Relaxed surfaces of Hf3TeAs2Si3 (C2/m)

Miller indices refer to the conventional cell with roughly a = 15.4 Å, b = 5.1 Å, c = 8.6 Å, beta = 90.0°. A slab's termination, or an adsorbate's site, needn't be the most stable one. Unless it was free, the lattice is the bulk crystal's, which may come from another functional.

A (001) slab (8 As, 12 Hf, 12 Si and 4 Te atoms), relaxed in r2SCAN:
36
Lattice="5.1578 0 0 2.5789 7.7394 0 0 0 29.9282" pbc="T T F"
Te 5.158 1.287 7.209
As 2.579 3.857 7.83
As 5.158 6.456 7.832
Hf 2.579 1.286 8.642
Hf 5.158 3.911 8.656
Hf 2.579 6.406 8.659
Si 1.282 0.007 10.788
Si 3.876 0.007 10.788
Si 1.284 2.574 10.78
Si 3.873 2.574 10.78
Si 3.864 5.151 10.817
Si 6.451 5.151 10.817
Hf 5.158 1.348 12.89
Hf 2.579 3.795 12.935
Hf 5.158 6.464 12.907
As 2.579 1.281 13.921
As 5.158 3.903 13.927
Te 2.579 6.412 14.062
Te 5.158 1.382 15.866
As 2.579 3.891 16.001
As 5.158 6.513 16.007
Hf 2.579 1.33 17.021
Hf 5.158 3.999 16.993
Hf 2.579 6.446 17.038
Si 1.282 0.048 19.14
Si 3.876 0.048 19.14
Si 1.285 2.643 19.111
Si 3.872 2.643 19.111
Si 3.863 5.22 19.149
Si 6.452 5.22 19.149
Hf 5.158 1.388 21.269
Hf 2.579 3.883 21.272
Hf 5.158 6.508 21.286
As 2.579 1.338 22.096
As 5.158 3.937 22.098
Te 2.579 6.507 22.719

A (001) slab with H added as an adsorbate (16 As, 1 H, 24 Hf, 24 Si and 8 Te atoms), relaxed in r2SCAN with the first 36 atoms held:
73
Lattice="2.5789 7.7394 0 -10.3156 0 0 0 0 29.9282" pbc="T T F"
Te -5.158 1.287 5.959
Te 0 1.287 5.959
As -7.737 3.857 6.58
As -2.579 3.857 6.58
As -5.158 6.456 6.582
As 0 6.456 6.582
Hf -7.737 1.286 7.392
Hf -2.579 1.286 7.392
Hf -5.158 3.911 7.406
Hf 0 3.911 7.406
Hf -7.737 6.406 7.409
Hf -2.579 6.406 7.409
Si -9.034 0.007 9.538
Si -6.44 0.007 9.538
Si -3.876 0.007 9.538
Si -1.282 0.007 9.538
Si -9.031 2.574 9.53
Si -6.442 2.574 9.53
Si -3.873 2.574 9.53
Si -1.284 2.574 9.53
Si -6.451 5.151 9.567
Si -3.864 5.151 9.567
Si -1.293 5.151 9.567
Si 1.293 5.151 9.567
Hf -5.158 1.348 11.64
Hf 0 1.348 11.64
Hf -7.737 3.795 11.685
Hf -2.579 3.795 11.685
Hf -5.158 6.464 11.657
Hf 0 6.464 11.657
As -7.737 1.281 12.671
As -2.579 1.281 12.671
As -5.158 3.903 12.677
As 0 3.903 12.677
Te -7.737 6.412 12.812
Te -2.579 6.412 12.812
Te -5.158 1.387 14.627
Te -0.001 1.388 14.627
As -7.739 3.9 14.766
As -2.575 3.898 14.764
As -5.157 6.53 14.777
As 0 6.524 14.781
Hf -5.157 4.011 15.743
Hf 0 4.008 15.749
Hf -7.736 1.34 15.786
Hf -2.58 1.336 15.79
Hf -7.734 6.454 15.799
Hf -2.58 6.451 15.798
Si -9.028 0.05 17.903
Si -3.881 0.046 17.903
Si -1.28 0.05 17.904
Si -6.444 0.051 17.897
Si -9.034 2.661 17.872
Si -6.429 2.662 17.88
Si -3.884 2.66 17.875
Si -1.285 2.66 17.873
Si -6.441 5.225 17.915
Si -3.876 5.224 17.921
Si -1.288 5.226 17.905
Si 1.293 5.227 17.91
Hf -5.165 1.372 20.035
Hf 0.003 1.402 20.04
Hf -7.752 3.897 20.022
Hf -2.558 3.892 20.019
Hf -5.163 6.536 20.034
Hf 0.005 6.507 20.043
As -2.59 1.349 20.833
As -7.727 1.362 20.87
As -0.003 3.941 20.877
As -5.155 3.945 21.013
Te -7.727 6.506 21.489
Te -2.585 6.507 21.476
H -5.16 3.911 22.523

A (001) slab with OH added as an adsorbate (16 As, 1 H, 24 Hf, 1 O, 24 Si and 8 Te atoms), relaxed in r2SCAN with the first 36 atoms held:
74
Lattice="2.5789 7.7394 0 -10.3156 0 0 0 0 29.9282" pbc="T T F"
Te -5.158 1.287 5.959
Te 0 1.287 5.959
As -7.737 3.857 6.58
As -2.579 3.857 6.58
As -5.158 6.456 6.582
As 0 6.456 6.582
Hf -7.737 1.286 7.392
Hf -2.579 1.286 7.392
Hf -5.158 3.911 7.406
Hf 0 3.911 7.406
Hf -7.737 6.406 7.409
Hf -2.579 6.406 7.409
Si -9.034 0.007 9.538
Si -6.44 0.007 9.538
Si -3.876 0.007 9.538
Si -1.282 0.007 9.538
Si -9.031 2.574 9.53
Si -6.442 2.574 9.53
Si -3.873 2.574 9.53
Si -1.284 2.574 9.53
Si -6.451 5.151 9.567
Si -3.864 5.151 9.567
Si -1.293 5.151 9.567
Si 1.293 5.151 9.567
Hf -5.158 1.348 11.64
Hf 0 1.348 11.64
Hf -7.737 3.795 11.685
Hf -2.579 3.795 11.685
Hf -5.158 6.464 11.657
Hf 0 6.464 11.657
As -7.737 1.281 12.671
As -2.579 1.281 12.671
As -5.158 3.903 12.677
As 0 3.903 12.677
Te -7.737 6.412 12.812
Te -2.579 6.412 12.812
Te -5.157 1.388 14.627
Te -0.001 1.39 14.628
As -7.739 3.901 14.769
As -2.575 3.898 14.766
As -5.157 6.531 14.778
As -0.001 6.525 14.782
Hf -5.156 4.012 15.742
Hf -7.737 1.34 15.785
Hf -2.58 1.336 15.79
Hf 0 4.009 15.751
Hf -7.735 6.457 15.8
Hf -2.58 6.452 15.799
Si -3.879 0.045 17.904
Si -9.03 0.052 17.907
Si -6.443 0.053 17.898
Si -1.28 0.05 17.907
Si -9.035 2.66 17.873
Si -6.429 2.663 17.88
Si -3.885 2.66 17.872
Si -1.285 2.658 17.873
Si -6.437 5.227 17.912
Si -3.878 5.226 17.921
Si -1.288 5.226 17.907
Si 1.291 5.229 17.911
Hf -5.168 1.369 20.032
Hf 0.008 1.4 20.045
Hf -7.756 3.897 20.015
Hf -2.558 3.896 20.017
Hf -5.16 6.548 20.035
Hf 0.004 6.501 20.049
As -2.591 1.349 20.817
As -7.723 1.375 20.903
As -0.007 3.938 20.886
As -5.156 3.952 20.932
Te -7.725 6.498 21.497
Te -2.586 6.503 21.49
O -5.073 3.935 22.759
H -5.823 3.432 23.099

A (001) slab with OH added as an adsorbate (16 As, 1 H, 24 Hf, 1 O, 24 Si and 8 Te atoms), relaxed in r2SCAN with the first 36 atoms held:
74
Lattice="2.5789 7.7394 0 -10.3156 0 0 0 0 29.9282" pbc="T T F"
Te -5.158 1.287 5.959
Te 0 1.287 5.959
As -7.737 3.857 6.58
As -2.579 3.857 6.58
As -5.158 6.456 6.582
As 0 6.456 6.582
Hf -7.737 1.286 7.392
Hf -2.579 1.286 7.392
Hf -5.158 3.911 7.406
Hf 0 3.911 7.406
Hf -7.737 6.406 7.409
Hf -2.579 6.406 7.409
Si -9.034 0.007 9.538
Si -6.44 0.007 9.538
Si -3.876 0.007 9.538
Si -1.282 0.007 9.538
Si -9.031 2.574 9.53
Si -6.442 2.574 9.53
Si -3.873 2.574 9.53
Si -1.284 2.574 9.53
Si -6.451 5.151 9.567
Si -3.864 5.151 9.567
Si -1.293 5.151 9.567
Si 1.293 5.151 9.567
Hf -5.158 1.348 11.64
Hf 0 1.348 11.64
Hf -7.737 3.795 11.685
Hf -2.579 3.795 11.685
Hf -5.158 6.464 11.657
Hf 0 6.464 11.657
As -7.737 1.281 12.671
As -2.579 1.281 12.671
As -5.158 3.903 12.677
As 0 3.903 12.677
Te -7.737 6.412 12.812
Te -2.579 6.412 12.812
Te -5.152 1.387 14.631
Te -0.003 1.389 14.625
As -7.736 3.898 14.779
As -2.578 3.895 14.761
As -5.153 6.517 14.772
As -0.003 6.523 14.792
Hf -7.736 1.331 15.771
Hf -2.575 1.34 15.794
Hf -5.144 4.01 15.759
Hf -0.012 4.007 15.759
Hf -2.579 6.443 15.802
Hf -7.735 6.453 15.786
Si -6.446 2.649 17.848
Si -9.031 0.048 17.894
Si -3.871 0.042 17.896
Si -1.279 0.037 17.892
Si -6.436 0.052 17.893
Si -9.028 2.641 17.852
Si -1.294 2.649 17.89
Si -3.856 2.658 17.877
Si -6.446 5.242 17.893
Si -3.852 5.232 17.936
Si -1.314 5.216 17.938
Si 1.296 5.23 17.894
Hf -5.171 1.413 19.999
Hf 0.028 1.381 20.011
Hf -7.742 3.895 19.99
Hf -0.004 6.44 20.039
Hf -5.143 6.532 20.048
Hf -2.56 3.871 20.339
As -2.565 1.24 20.663
As -7.736 1.357 20.848
As -5.222 3.962 20.774
As 0.083 3.905 20.879
Te -7.732 6.515 21.484
Te -2.574 6.675 21.506
O -2.67 3.649 22.334
H -1.929 3.729 22.937
